Relaxed point defects in Sr2BiVO6 (Cmc21)

Each is one defect in a periodic cell, named by the atoms that it adds and removes. Nearby atoms may have rearranged, and its site needn't be the most stable one. Unless it was free, the lattice is the bulk crystal's, which may come from another functional.

Bi in place of one O atom (Bi7O35Sr12V6, charge +4, atomic moments summing to 0.8 μB), relaxed in r2SCAN:
60
Lattice="-4.7059 6.1489 -5.715 -4.7059 -6.1489 -5.715 -9.4117 0 5.715" pbc="T T T"
O -9.365 0.838 -9.372
Sr -7.515 -1.331 -8.588
O -12.802 -0.194 -7.206
O -5.965 -0.093 -7.118
O -15.449 0.173 -7.056
O -9.499 2.517 -6.998
O -7.963 -3.084 -6.695
O -9.392 -0.724 -6.661
O -6.326 3.269 -6.526
V -9.368 -2.351 -6.041
Sr -7.626 1.21 -5.867
Sr -11.261 1.078 -5.801
Sr -6.35 -4.585 -5.617
Bi -14.203 -1.007 -5.596
O -9.42 -2.395 -4.322
O -12.794 0.019 -4.267
O -6.023 0.273 -4.319
O -15.48 0.123 -4.231
O -4.707 3.716 -4.197
O -8.127 3.185 -4.097
O -12.708 -3.101 -3.867
O -9.345 0.703 -3.861
O -5.982 -2.942 -3.832
O -10.9 2.978 -3.791
O -3.228 -3.005 -3.619
V -9.399 2.311 -3.243
V -14.083 -3.826 -3.129
Sr -7.57 -1.251 -3.085
V -4.67 -3.713 -3.032
Sr -11.283 -1.356 -2.895
Bi -4.753 1.197 -2.915
Bi -9.342 -5.208 -2.83
Bi -14.073 1.054 -2.783
Sr -6.512 4.767 -2.829
Sr -12.348 4.988 -2.552
O -5.545 -0.284 -1.47
O -9.316 2.351 -1.542
O -14.015 -3.709 -1.412
O -12.675 0.021 -1.363
O -8.238 -3.38 -1.166
O -6.008 3.027 -1.083
O -12.909 3.143 -0.957
O -8.834 -0.713 -0.929
O -14.234 5.526 -0.764
O -10.918 -2.592 -0.721
V -9.295 -2.287 -0.328
Bi -3.489 -1.396 -0.27
V -14.23 3.897 -0.187
Sr -11.271 1.524 -0.017
Sr -7.524 1.479 0.01
Sr -12.179 -4.584 0.109
Bi -6.342 -1.656 0.113
Bi -14.005 -0.965 0.062
O -3.138 -0.002 1.269
O -9.066 -2.335 1.378
O -6.214 -0.078 1.488
O -12.687 0.181 1.608
O -10.758 3.079 1.901
O -9.403 0.694 1.972
Sr -10.989 -1.297 2.552

Bi in place of one O atom (Bi7O35Sr12V6, charge -2, atomic moments summing to 0.7 μB), loosely relaxed in r2SCAN:
60
Lattice="-4.7059 6.1489 -5.715 -4.7059 -6.1489 -5.715 -9.4117 0 5.715" pbc="T T T"
O -9.362 0.779 -9.553
Sr -7.536 -1.274 -8.567
O -5.991 -0.03 -7.151
O -9.443 2.253 -7.125
O -15.436 -0.196 -6.995
O -12.769 -0.109 -6.965
O -7.946 -2.895 -6.665
O -6.107 3.198 -6.66
O -9.395 -0.598 -6.59
V -9.352 -2.214 -5.97
Sr -7.572 1.366 -5.805
Sr -6.562 -4.62 -5.56
Sr -11.21 1.259 -5.593
Bi -14.093 -1.124 -5.546
O -6.048 0.034 -4.461
O -9.345 -2.385 -4.256
O -4.746 4.155 -4.298
O -12.73 0.001 -4.191
O -15.423 0.07 -4.231
O -7.849 -5.724 -3.962
O -5.855 -2.94 -3.879
O -9.391 0.448 -3.776
O -8.098 2.996 -3.835
O -12.703 -3.114 -3.702
O -10.73 2.622 -3.421
V -14.12 -3.876 -3.091
V -4.566 -3.8 -3.125
Bi -5.452 1.533 -2.984
Sr -7.505 -1.294 -2.916
V -9.171 1.977 -2.91
Sr -6.675 4.863 -2.871
Sr -11.178 -1.329 -2.82
Bi -14.059 1.041 -2.766
Bi -9.355 -5.09 -2.674
Sr -12.06 4.57 -2.694
O -7.309 0.984 -2.201
Bi -3.877 -0.394 -1.587
O -14.116 -3.886 -1.376
O -12.692 -0.025 -1.435
O -8.041 -3.217 -1.193
O -9.337 2.359 -1.199
O -9.324 -0.776 -0.922
O -6.037 3.179 -0.926
O -10.784 -3.038 -0.842
O -12.754 3.09 -0.799
V -9.279 -2.384 -0.331
V -14.138 3.967 -0.287
Sr -12.24 -4.891 -0.02
Sr -11.231 1.378 0.008
Bi -13.965 -1.04 0.101
Sr -7.507 1.378 0.121
Bi -5.472 -1.568 0.32
O -12.532 -0.088 1.329
O -9.058 -2.488 1.378
O -6.115 0.046 1.648
O -9.425 0.707 1.885
O -12.467 -3.254 1.967
O -10.785 3.073 1.966
Sr -10.915 -1.408 2.529
O -9.286 -0.678 4.597

Bi in place of one Sr atom (Bi7O36Sr11V6, charge +1), loosely relaxed in r2SCAN:
60
Lattice="-4.7059 6.1489 -5.715 -4.7059 -6.1489 -5.715 -9.4117 0 5.715" pbc="T T T"
O -9.414 0.643 -9.474
Sr -7.59 -1.304 -8.563
O -12.849 -0.102 -7.104
O -6.032 -0.049 -7.126
O -9.403 2.319 -7.135
O -15.578 0.1 -7.033
O -8.001 -3.015 -6.659
O -6.098 3.101 -6.677
O -9.428 -0.68 -6.618
V -9.403 -2.292 -5.977
Sr -6.498 -4.811 -5.746
Sr -11.264 1.307 -5.707
Sr -7.566 1.332 -5.694
Bi -14.158 -0.999 -5.587
Bi -4.696 -1.032 -5.602
O -9.412 -2.361 -4.251
O -15.554 0.253 -4.299
O -4.707 3.823 -4.281
O -6.059 0.047 -4.239
O -12.837 0.053 -4.218
O -12.709 -3.078 -3.868
O -3.233 -3.203 -3.843
O -6.038 -3.12 -3.824
O -9.448 0.661 -3.771
O -10.834 3.017 -3.799
O -8.052 3.024 -3.818
V -14.082 -3.826 -3.151
V -4.67 -3.896 -3.136
V -9.438 2.27 -3.126
Sr -7.548 -1.372 -2.851
Sr -6.572 4.776 -2.851
Bi -9.377 -5.069 -2.805
Sr -11.268 -1.333 -2.848
Sr -12.264 4.841 -2.841
Bi -4.708 1.021 -2.74
Bi -14.081 1.106 -2.671
O -14.023 -3.789 -1.428
O -6.052 -0.094 -1.366
O -3.343 -0.07 -1.376
O -12.742 -0.031 -1.361
O -9.415 2.326 -1.404
O -12.738 3.115 -0.975
O -6.079 3.1 -0.954
O -8.066 -3.085 -0.943
O -9.456 -0.746 -0.922
O -10.886 -3.112 -0.825
V -14.127 3.868 -0.284
V -9.427 -2.321 -0.237
Bi -12.129 -4.79 0.008
Sr -7.547 1.341 -0.005
Sr -11.261 1.372 0.036
Bi -4.675 -1.039 0.11
O -9.376 -2.32 1.469
O -12.765 0.051 1.488
O -6.023 0.07 1.507
O -3.322 0.099 1.471
O -9.402 0.72 1.908
O -10.774 3.101 1.925
Sr -11.267 -1.347 2.861
O -9.427 -0.681 4.764

Bi in place of one V atom (Bi7O36Sr12V5, charge -2), loosely relaxed in r2SCAN:
60
Lattice="-4.7059 6.1489 -5.715 -4.7059 -6.1489 -5.715 -9.4117 0 5.715" pbc="T T T"
O -9.388 0.368 -9.767
Sr -7.62 -1.313 -8.654
O -6.107 -0.145 -7.083
O -12.709 -0.019 -7.077
O -15.43 -0.067 -7.049
O -8.135 -3.034 -6.758
O -9.403 -0.584 -6.662
O -5.996 2.951 -6.739
O -9.278 2.879 -6.467
V -9.455 -2.212 -6.031
Sr -6.565 -4.811 -5.792
Sr -7.547 1.384 -5.68
Bi -14.041 -1.024 -5.622
Sr -11.228 1.433 -5.643
Bi -4.796 -1.148 -5.507
O -6.225 -2.783 -4.322
O -9.46 -2.279 -4.313
O -4.7 3.644 -4.32
O -15.413 0.008 -4.227
O -12.717 0.086 -4.233
O -6.038 0.138 -4.219
O -3.326 -3.192 -3.764
O -12.744 -3.078 -3.828
O -9.37 0.695 -3.742
O -10.791 3.058 -3.689
O -7.975 3.062 -3.667
V -14.11 -3.878 -3.15
V -9.383 2.296 -3.063
Bi -5.067 -3.964 -2.921
Sr -7.602 -1.28 -2.936
Sr -6.483 4.915 -2.939
Bi -9.4 -5.087 -2.752
Sr -11.278 -1.346 -2.838
Sr -12.269 4.867 -2.824
Bi -14.119 0.974 -2.685
Bi -4.664 1.015 -2.726
O -14.072 -3.87 -1.433
O -3.338 -0.156 -1.375
O -12.752 -0.098 -1.385
O -6.066 -0.112 -1.393
O -9.405 2.281 -1.346
O -7.99 -2.979 -0.981
O -12.643 3.057 -0.973
O -6.174 3.232 -0.957
O -14.122 5.337 -1.028
O -10.783 -3.038 -0.932
O -9.449 -0.664 -0.936
V -9.395 -2.266 -0.282
V -14.066 3.762 -0.322
Sr -11.261 1.247 0.029
Sr -7.511 1.354 0.012
Sr -12.291 -4.815 0.119
Bi -4.704 -1.114 0.105
O -9.373 -2.309 1.435
O -12.76 0.021 1.533
O -3.301 0.178 1.523
O -6.121 0.164 1.566
O -9.364 0.684 1.884
O -10.834 2.982 1.934
Sr -11.329 -1.514 2.868
